Relaxed structures from a DFT study of CO2 adsorbed on Si-terminated tetragonal MoSi2(112) precovered with 7.3 O per nm²

They can include metastable forms and reference structures, such as a clean host or a free molecule. Learned potentials proposed many of the starting structures, and made any amorphous part.

A slab (CMo24O11Si60), relaxed in rev-vdW-DF2 with the first 48 atoms held:
96
Lattice="12.8556 0 0 -3.222 9.6417 0 0 0 22.5" pbc="T T F"
Si 3.178 3.18 6
Si 9.606 3.18 6
Si -0.039 6.394 6
Si 6.389 6.394 6
Si 3.172 9.608 6
Si 9.6 9.608 6
Si 5.609 2.397 6.673
Si 12.036 2.397 6.673
Si 2.392 5.611 6.673
Si 8.82 5.611 6.673
Si -0.825 8.825 6.673
Si 5.603 8.825 6.673
Mo 1.581 1.583 7.321
Mo 8.009 1.583 7.321
Mo 4.793 4.797 7.321
Mo 11.22 4.797 7.321
Mo 1.576 8.011 7.321
Mo 8.004 8.011 7.321
Si 3.982 0.769 7.968
Si 10.41 0.769 7.968
Si 0.765 3.983 7.968
Si 7.193 3.983 7.968
Si 3.977 7.197 7.968
Si 10.404 7.197 7.968
Si 3.196 3.199 8.641
Si 9.624 3.199 8.641
Si -0.02 6.413 8.641
Si 6.407 6.413 8.641
Si 3.191 9.627 8.641
Si 9.619 9.627 8.641
Mo 5.597 2.385 9.289
Mo 12.024 2.385 9.289
Mo 2.38 5.599 9.289
Mo 8.808 5.599 9.289
Mo -0.836 8.813 9.289
Mo 5.591 8.813 9.289
Si 1.57 1.571 9.937
Si 7.997 1.571 9.937
Si 4.781 4.785 9.937
Si 11.209 4.785 9.937
Si 1.564 7.999 9.937
Si 7.992 7.999 9.937
Si 4 0.787 10.609
Si 10.428 0.787 10.609
Si 0.784 4.001 10.609
Si 7.212 4.001 10.609
Si 3.995 7.215 10.609
Si 10.423 7.215 10.609
Mo -0.025 6.397 11.224
Mo 3.2 9.624 11.209
Mo 9.606 9.621 11.21
Mo 3.173 3.203 11.285
Mo 9.644 3.176 11.336
Mo 6.372 6.418 11.293
Si 12.071 2.325 11.941
Si 5.64 2.361 11.916
Si 2.365 5.604 11.871
Si 8.773 5.63 11.923
Si 5.578 8.803 11.916
Si -0.846 8.773 12.108
Si 1.695 1.56 12.531
Si -1.583 4.852 12.495
Si 1.643 8.124 12.487
Si 8.05 1.583 12.624
Si 8.024 8.047 12.568
Si 4.69 4.79 12.675
Mo 7.157 4.03 13.124
Mo 10.36 7.174 13.092
Mo 10.438 0.729 13.192
Mo 4.101 0.781 13.183
Mo 3.968 7.247 13.227
Mo 0.76 4.048 13.276
Si 9.511 3.171 13.815
Si 3.073 3.064 13.92
Si 6.232 6.275 13.877
Si 1.922 6.078 14.31
Si 5.574 2.621 14.427
Si -0.533 2.303 14.459
Si -0.803 5.958 14.546
Si 5.64 8.843 14.523
Si -2.452 9.004 14.652
O 10.622 2.35 14.813
O 8.836 4.334 14.82
O 12.577 0.673 14.898
O 3.982 8.925 14.92
Si 9.561 5.885 15.015
Si 5.794 0.236 15.109
O 0.476 7.058 15.087
Si 0.305 8.86 15.127
C 7.189 7.048 15.374
O 6.225 1.727 15.719
O -1.218 9.135 15.768
O 10.987 5.574 15.856
O 6.535 8.048 15.912
O 8.275 6.637 15.974
O 1.579 9.09 16.19

A slab (CMo24O11Si60), relaxed in rev-vdW-DF2 with the first 48 atoms held:
96
Lattice="12.8556 0 0 -3.222 9.6417 0 0 0 22.5" pbc="T T F"
Si 3.178 3.18 6
Si 9.606 3.18 6
Si -0.039 6.394 6
Si 6.389 6.394 6
Si 3.172 9.608 6
Si 9.6 9.608 6
Si 5.609 2.397 6.673
Si 12.036 2.397 6.673
Si 2.392 5.611 6.673
Si 8.82 5.611 6.673
Si -0.825 8.825 6.673
Si 5.603 8.825 6.673
Mo 1.581 1.583 7.321
Mo 8.009 1.583 7.321
Mo 4.793 4.797 7.321
Mo 11.22 4.797 7.321
Mo 1.576 8.011 7.321
Mo 8.004 8.011 7.321
Si 3.982 0.769 7.968
Si 10.41 0.769 7.968
Si 0.765 3.983 7.968
Si 7.193 3.983 7.968
Si 3.977 7.197 7.968
Si 10.404 7.197 7.968
Si 3.196 3.199 8.641
Si 9.624 3.199 8.641
Si -0.02 6.413 8.641
Si 6.407 6.413 8.641
Si 3.191 9.627 8.641
Si 9.619 9.627 8.641
Mo 5.597 2.385 9.289
Mo 12.024 2.385 9.289
Mo 2.38 5.599 9.289
Mo 8.808 5.599 9.289
Mo -0.836 8.813 9.289
Mo 5.591 8.813 9.289
Si 1.57 1.571 9.937
Si 7.997 1.571 9.937
Si 4.781 4.785 9.937
Si 11.209 4.785 9.937
Si 1.564 7.999 9.937
Si 7.992 7.999 9.937
Si 4 0.787 10.609
Si 10.428 0.787 10.609
Si 0.784 4.001 10.609
Si 7.212 4.001 10.609
Si 3.995 7.215 10.609
Si 10.423 7.215 10.609
Mo 9.615 3.196 11.231
Mo 3.181 9.616 11.18
Mo 9.604 9.6 11.228
Mo 3.185 3.204 11.295
Mo -0.012 6.391 11.261
Mo 6.402 6.444 11.282
Si 2.379 5.601 11.927
Si 8.791 5.629 11.925
Si 5.582 8.816 11.934
Si 12.018 2.34 11.984
Si 5.591 2.312 12.121
Si -0.889 8.763 12.146
Si 11.24 4.741 12.446
Si 1.689 1.514 12.479
Si 7.982 1.648 12.456
Si 4.784 4.845 12.489
Si 1.669 8.077 12.48
Si 8.09 8.134 12.707
Mo 7.21 4.063 13.101
Mo 4.035 0.695 13.181
Mo 10.278 0.879 13.172
Mo 10.421 7.079 13.153
Mo 4.018 7.237 13.189
Mo 0.839 3.987 13.28
Si 6.214 6.242 13.864
Si -0.356 6.104 13.961
Si 3.177 2.87 14.067
Si 9.249 2.959 14.136
Si 2.241 5.87 14.397
Si 5.697 8.97 14.543
Si 8.983 5.48 14.562
Si 12.084 1.483 14.681
Si 5.871 3.03 14.818
O 4.036 9.004 14.85
O -0.007 2.898 14.851
O 0.795 6.957 14.994
Si -2.238 8.632 14.984
Si 5.859 0.35 15.071
O 4.307 3.521 15.172
O 9.78 4.138 15.245
Si 0.534 8.719 15.195
O 0.174 0.345 15.435
C 7.088 7.012 15.393
O 6.355 1.77 15.79
O 8.108 6.428 15.919
O 6.545 8.073 15.912
O -0.918 8.681 15.985
O 1.793 9.086 16.2

A slab (Mo24O9Si60), relaxed in rev-vdW-DF2 with the first 48 atoms held:
93
Lattice="12.8556 0 0 -3.222 9.6417 0 0 0 22.5" pbc="T T F"
Si 3.178 3.18 6
Si 9.606 3.18 6
Si -0.039 6.394 6
Si 6.389 6.394 6
Si 3.172 9.608 6
Si 9.6 9.608 6
Si 5.609 2.397 6.673
Si 12.036 2.397 6.673
Si 2.392 5.611 6.673
Si 8.82 5.611 6.673
Si -0.825 8.825 6.673
Si 5.603 8.825 6.673
Mo 1.581 1.583 7.321
Mo 8.009 1.583 7.321
Mo 4.793 4.797 7.321
Mo 11.22 4.797 7.321
Mo 1.576 8.011 7.321
Mo 8.004 8.011 7.321
Si 3.982 0.769 7.968
Si 10.41 0.769 7.968
Si 0.765 3.983 7.968
Si 7.193 3.983 7.968
Si 3.977 7.197 7.968
Si 10.404 7.197 7.968
Si 3.196 3.199 8.641
Si 9.624 3.199 8.641
Si -0.02 6.413 8.641
Si 6.407 6.413 8.641
Si 3.191 9.627 8.641
Si 9.619 9.627 8.641
Mo 5.597 2.385 9.289
Mo 12.024 2.385 9.289
Mo 2.38 5.599 9.289
Mo 8.808 5.599 9.289
Mo -0.836 8.813 9.289
Mo 5.591 8.813 9.289
Si 1.57 1.571 9.937
Si 7.997 1.571 9.937
Si 4.781 4.785 9.937
Si 11.209 4.785 9.937
Si 1.564 7.999 9.937
Si 7.992 7.999 9.937
Si 4 0.787 10.609
Si 10.428 0.787 10.609
Si 0.784 4.001 10.609
Si 7.212 4.001 10.609
Si 3.995 7.215 10.609
Si 10.423 7.215 10.609
Mo -0.033 6.397 11.229
Mo 3.193 9.628 11.204
Mo 9.603 9.611 11.22
Mo 3.191 3.198 11.289
Mo 9.647 3.183 11.339
Mo 6.371 6.414 11.276
Si 12.08 2.308 11.937
Si 5.645 2.376 11.921
Si 2.377 5.604 11.853
Si 8.777 5.636 11.915
Si 5.56 8.816 11.874
Si -0.852 8.767 12.108
Si 1.717 1.554 12.529
Si -1.575 4.814 12.478
Si 1.634 8.113 12.472
Si 8.034 1.598 12.602
Si 8.026 8.019 12.584
Si 4.724 4.815 12.724
Mo 10.4 0.728 13.163
Mo 4.12 0.769 13.207
Mo 0.788 4.031 13.238
Mo 7.186 4.061 13.15
Mo 3.923 7.235 13.182
Mo 10.382 7.161 13.157
Si 9.56 3.042 13.83
Si 3.118 3.078 13.91
Si 6.294 6.375 13.893
Si 2.012 6.001 14.288
Si 5.684 8.743 14.332
Si 5.631 2.609 14.435
Si -0.424 2.254 14.464
Si -0.621 5.89 14.48
Si -2.289 9.012 14.733
O 10.749 2.288 14.828
O 4.038 8.866 14.849
O 8.92 4.224 14.867
Si 9.85 5.657 14.936
Si 5.88 0.201 15.084
O 0.04 0.748 15.058
O 0.603 7.001 15.084
Si 0.421 8.796 15.162
O 6.321 1.687 15.691
O -1.614 5.324 15.795
O -1.072 8.997 15.874
O 1.712 9.037 16.193
